Relaxed structures: Fd-3m MgAl2O4(100) on Pm-3m SrTiO3(110)

2 cells of MgAl2O4(100) on 3 of SrTiO3(110), with [011] along [1-10]; the film is strained by +2.7% and −3.2% in the plane and +0.3% along its normal. The learned potential PET-MAD placed the film on the substrate, for up to three pairs of terminations. DFT then relaxed up to 6 Å on each side of the interface, with the rest of the substrate held and the rest of the film rigid, and the same atoms of each slab alone.

The interface (36 Al, 18 Mg, 135 O, 21 Sr and 21 Ti atoms), relaxed in r2SCAN+rVV10:
231
Lattice="0 5.5182 0 -11.7059 0 0 0 0 51.2" pbc="T T F"
O -9.752 4.438 6.634
O -5.85 4.438 6.634
O -1.948 4.438 6.634
O -11.704 2.602 7.539
O -7.802 2.602 7.539
O -3.9 2.602 7.539
Sr -11.704 0.075 7.716
Sr -7.802 0.075 7.716
Sr -3.901 0.075 7.716
Ti -9.754 3.034 7.662
Ti -5.852 3.034 7.662
Ti -1.95 3.034 7.662
O -9.754 1.203 8.953
O -5.852 1.203 8.953
O -1.95 1.203 8.953
O -9.755 3.964 9.213
O -5.854 3.964 9.213
O -1.952 3.964 9.213
Ti -9.753 0.065 10.44
Ti -5.851 0.065 10.44
Ti -1.949 0.065 10.44
O -7.804 5.502 10.448
O -3.902 5.502 10.448
O 0 5.502 10.448
Sr -11.705 2.793 10.486
Sr -7.803 2.793 10.486
Sr -3.901 2.793 10.486
O -9.755 1.38 11.832
O -5.853 1.38 11.832
O -1.951 1.38 11.832
O -9.755 4.139 11.832
O -5.853 4.139 11.832
O -1.951 4.139 11.832
Sr -7.804 0 13.212
Sr -3.902 0 13.212
Sr 0 0 13.212
Ti -9.755 2.759 13.212
O -7.804 2.759 13.212
Ti -5.853 2.759 13.212
O -3.902 2.759 13.212
Ti -1.951 2.759 13.212
O 0 2.759 13.212
O -9.755 1.38 14.592
O -5.853 1.38 14.592
O -1.951 1.38 14.592
O -9.755 4.139 14.592
O -5.853 4.139 14.592
O -1.951 4.139 14.592
Ti -9.755 0 15.971
O -7.804 0 15.971
Ti -5.853 0 15.971
O -3.902 0 15.971
Ti -1.951 0 15.971
O 0 0 15.971
Sr -7.804 2.759 15.971
Sr -3.902 2.759 15.971
Sr 0 2.759 15.971
O -9.755 1.38 17.351
O -5.853 1.38 17.351
O -1.951 1.38 17.351
O -9.755 4.139 17.351
O -5.853 4.139 17.351
O -1.951 4.139 17.351
Sr -7.804 0 18.73
Sr -3.902 0 18.73
Sr 0 0 18.73
Ti -9.755 2.759 18.73
O -7.804 2.759 18.73
Ti -5.853 2.759 18.73
O -3.902 2.759 18.73
Ti -1.951 2.759 18.73
O 0 2.759 18.73
O -5.853 4.253 20.016
O -9.761 1.372 20.087
O -1.944 1.371 20.086
O -9.754 4.13 20.134
O -1.951 4.128 20.135
O -5.853 1.515 20.205
O -3.912 0.034 21.45
Ti -9.78 0.006 21.468
O -7.793 0.034 21.45
Ti -1.927 0.006 21.467
O 0 0.05 21.46
Sr -7.773 2.72 21.504
Sr -3.934 2.72 21.504
Sr 0 2.757 21.512
Ti -5.854 5.425 21.464
O -5.852 4.102 22.74
O -9.678 1.417 22.828
O -2.026 1.419 22.827
O -9.786 4.214 22.906
O -1.918 4.216 22.907
O -5.852 1.332 23.163
O -11.704 2.789 24.042
Sr -7.826 5.369 23.986
Sr -3.879 5.369 23.985
Ti -9.687 2.737 24.216
Ti -2.018 2.737 24.215
O -7.85 2.912 24.173
O -3.854 2.913 24.175
Sr 0.001 5.382 24.338
Ti -5.853 2.532 24.606
O -5.854 4.248 25.501
O -10.201 1.399 25.562
O -1.503 1.399 25.562
O -7.117 1.273 25.833
O -4.586 1.272 25.833
Al 0.001 2.572 25.938
O -10.215 3.877 25.887
O -1.485 3.878 25.888
Al -5.852 0.25 26.363
Mg -8.776 1.311 26.875
Mg -2.927 1.311 26.875
O -11.703 2.728 27.75
Al -10.24 4.075 27.79
Al -1.459 4.075 27.79
O -11.703 5.191 27.901
O -8.681 5.246 28.022
O -5.85 5.249 28.027
O -3.018 5.246 28.022
O -8.728 2.777 28.105
O -2.972 2.778 28.105
O -5.849 2.856 28.077
Al -7.29 3.944 28.204
Al -4.41 3.945 28.204
Mg -11.703 1.23 28.975
Mg -5.85 1.308 29.168
O -10.067 4.028 29.852
O -1.632 4.028 29.852
Al -8.829 2.647 30.032
Al -2.871 2.647 30.032
O -7.509 4.036 29.999
O -4.19 4.036 30
Al -8.811 5.404 30.023
Al -2.887 5.404 30.023
O -10.093 1.263 30.125
O -1.606 1.264 30.125
O -7.505 1.266 30.154
O -4.194 1.265 30.153
Mg -11.703 4.032 30.928
Mg -5.85 4.025 31.017
O -8.773 0.024 31.946
O -2.92 0.024 31.946
O -8.78 2.508 31.945
O -2.927 2.508 31.945
Al -10.239 1.266 32.049
Al -4.386 1.266 32.049
Al -7.313 1.266 32.05
Al -1.46 1.266 32.05
O -11.699 0.024 32.155
O -5.846 0.024 32.155
O -5.853 2.509 32.154
O 0 2.509 32.154
Mg -8.777 4.025 33.114
Mg -2.924 4.025 33.114
O -10.405 1.263 33.952
O -7.149 1.268 33.953
O -4.552 1.263 33.952
O -1.296 1.268 33.953
Al -11.704 2.646 34.071
Al -5.851 2.646 34.071
Al -11.703 5.405 34.07
Al -5.85 5.405 34.07
O -10.405 4.022 34.19
O -7.15 4.027 34.188
O -4.552 4.022 34.19
O -1.297 4.027 34.188
Mg -8.778 1.266 35.027
Mg -2.925 1.266 35.027
O -11.699 2.783 35.988
O -5.846 2.783 35.988
O -5.853 5.267 35.987
O 0 5.267 35.987
Al -10.239 4.025 36.092
Al -7.313 4.025 36.09
Al -4.386 4.025 36.092
Al -1.46 4.025 36.09
O -8.773 2.783 36.196
O -2.92 2.783 36.196
O -8.779 5.268 36.196
O -2.926 5.268 36.196
Mg -11.703 1.266 37.156
Mg -5.85 1.266 37.156
O -10.076 4.027 37.995
O -7.478 4.022 37.993
O -4.223 4.027 37.995
O -1.625 4.022 37.993
Al -8.777 2.646 38.112
Al -2.924 2.646 38.112
Al -8.778 5.405 38.113
Al -2.925 5.405 38.113
O -10.076 1.268 38.23
O -7.478 1.263 38.231
O -4.223 1.268 38.23
O -1.625 1.263 38.231
Mg -11.703 4.091 39.05
Mg -5.85 4.091 39.05
O -8.781 0.015 40.044
O -2.928 0.015 40.044
O -8.786 2.519 40.023
O -2.933 2.519 40.023
Al -10.217 1.245 40.141
Al -4.364 1.245 40.141
Al -7.316 1.274 40.119
Al -1.463 1.274 40.119
O -11.632 2.531 40.149
O -5.779 2.531 40.149
O -11.695 0.059 40.27
O -5.842 0.059 40.27
Mg -8.92 4.016 41.239
Mg -3.067 4.016 41.239
Al -11.647 2.744 41.942
Al -5.794 2.744 41.942
O -7.137 1.399 41.954
O -1.284 1.399 41.954
O -10.406 1.344 42.198
O -4.553 1.344 42.198
O -7.188 3.965 42.244
O -1.335 3.965 42.244
O -10.558 4.122 42.346
O -4.705 4.122 42.346
Al -5.925 5.508 42.3
Al -0.072 5.508 42.3
Mg -8.503 1.375 43.398
Mg -2.65 1.375 43.398
Al -7.566 4.086 44.002
Al -1.713 4.086 44.002
O -6.943 0.136 44.08
O -1.09 0.136 44.08
O -8.441 2.824 44.588
O -2.588 2.824 44.588

The strained slab of Fd-3m MgAl2O4(100) alone (36 Al, 18 Mg and 72 O atoms), relaxed in r2SCAN+rVV10:
126
Lattice="0 5.5182 0 -11.7059 0 0 0 0 33.6" pbc="T T F"
O -4.474 0.969 7.294
O -10.326 1.583 7.293
O -1.583 2.78 7.925
O -7.436 5.289 7.925
Al -5.85 0.401 7.991
Al -11.703 2.15 7.991
Mg -8.884 1.137 8.418
Mg -3.03 1.411 8.419
O -5.93 2.994 9.512
O -0.077 5.072 9.511
Al -1.552 3.878 9.568
Al -7.405 4.189 9.567
O -11.536 2.653 9.7
O -8.783 2.855 9.66
O -2.929 5.212 9.66
O -5.683 5.414 9.7
O -3.133 2.721 9.896
Al -10.3 4.022 9.878
Al -4.447 4.045 9.878
O -8.986 5.345 9.896
Mg -11.687 1.057 10.776
Mg -5.834 1.491 10.776
O -1.658 3.997 11.559
O -7.511 4.069 11.559
Al -8.765 2.656 11.713
O -10.089 4.003 11.696
O -4.236 4.063 11.696
Al -2.912 5.41 11.713
O -1.623 1.249 11.838
O -7.476 1.3 11.838
Al -2.942 2.638 11.755
Al -8.794 5.428 11.755
O -10.082 1.276 11.879
O -4.229 1.271 11.879
Mg -0.056 4.008 12.698
Mg -5.91 4.059 12.698
O -8.77 0.032 13.659
O -2.917 0.032 13.659
O -8.777 2.516 13.658
O -2.924 2.516 13.658
Al -10.236 1.274 13.762
Al -7.31 1.274 13.764
Al -4.383 1.274 13.762
Al -1.457 1.274 13.764
O -11.696 0.032 13.868
O -5.843 0.032 13.868
O -11.703 2.517 13.867
O -5.85 2.517 13.867
Mg -8.774 4.033 14.828
Mg -2.921 4.033 14.828
O -10.402 1.271 15.665
O -7.146 1.276 15.666
O -4.549 1.271 15.665
O -1.294 1.276 15.666
Al -11.701 2.654 15.784
Al -5.848 2.654 15.784
Al -11.7 5.413 15.784
Al -5.847 5.413 15.784
O -10.402 4.031 15.903
O -7.147 4.035 15.901
O -4.549 4.031 15.903
O -1.294 4.035 15.901
Mg -8.775 1.274 16.74
Mg -2.922 1.274 16.74
O -11.696 2.791 17.701
O -5.843 2.791 17.701
O -11.703 5.276 17.7
O -5.85 5.276 17.7
Al -10.237 4.033 17.805
Al -7.31 4.034 17.804
Al -4.384 4.033 17.805
Al -1.457 4.034 17.804
O -8.77 2.791 17.91
O -2.917 2.791 17.91
O -8.777 5.276 17.909
O -2.924 5.276 17.909
Mg -11.7 1.274 18.869
Mg -5.848 1.274 18.869
O -10.073 4.035 19.708
O -7.475 4.03 19.706
O -4.22 4.035 19.708
O -1.622 4.03 19.706
Al -8.774 2.654 19.825
Al -2.921 2.654 19.825
Al -8.775 5.413 19.826
Al -2.922 5.413 19.826
O -10.073 1.276 19.943
O -7.475 1.272 19.944
O -4.22 1.276 19.943
O -1.622 1.272 19.944
Mg -11.7 4.1 20.763
Mg -5.847 4.1 20.763
O -8.783 2.527 21.736
O -2.93 2.527 21.736
O -8.778 0.023 21.757
O -2.925 0.023 21.757
Al -7.313 1.282 21.832
Al -1.46 1.282 21.832
Al -10.214 1.254 21.854
Al -4.361 1.254 21.854
O -11.629 2.539 21.862
O -5.776 2.539 21.862
O -11.692 0.067 21.983
O -5.839 0.067 21.983
Mg -8.917 4.024 22.952
Mg -3.064 4.024 22.952
O -7.134 1.407 23.667
O -1.281 1.407 23.667
Al -11.645 2.752 23.655
Al -5.792 2.752 23.655
O -10.403 1.352 23.911
O -4.55 1.352 23.911
O -7.185 3.973 23.957
O -1.332 3.973 23.957
Al -5.922 5.516 24.013
Al -0.069 5.516 24.013
O -10.555 4.13 24.059
O -4.702 4.13 24.059
Mg -8.5 1.383 25.111
Mg -2.647 1.383 25.111
Al -7.564 4.095 25.715
Al -1.711 4.095 25.715
O -6.941 0.144 25.793
O -1.087 0.144 25.793
O -8.438 2.833 26.301
O -2.586 2.833 26.301
